Relaxed crystal structures

ZnGeN2 (P-4m2), relaxed in r2SCANh:
{"group": "P-4m2", "cell": {"a": 3.102, "c": 4.653}, "sites": [["Ge", "1a", 0, 0, 0], ["Zn", "1c", 0.5, 0.5, 0.5], ["N", "2g", 0, 0.5, 0.2249]]}

ZnSiN2 (P-4m2), relaxed in r2SCAN:
{"group": "P-4m2", "cell": {"a": 2.984, "c": 4.573}, "sites": [["Si", "1a", 0, 0, 0], ["Zn", "1c", 0.5, 0.5, 0.5], ["N", "2g", 0, 0.5, 0.2068]]}

TaZnCN (P3m1), relaxed in r2SCAN:
{"group": "P3m1", "cell": {"a": 3.184, "c": 5.273}, "sites": [["Ta", "1a", 0, 0, 0], ["N", "1b", "1/3", "2/3", 0.202], ["Zn", "1b", "1/3", "2/3", 0.57], ["C", "1c", "2/3", "1/3", 0.7716]]}
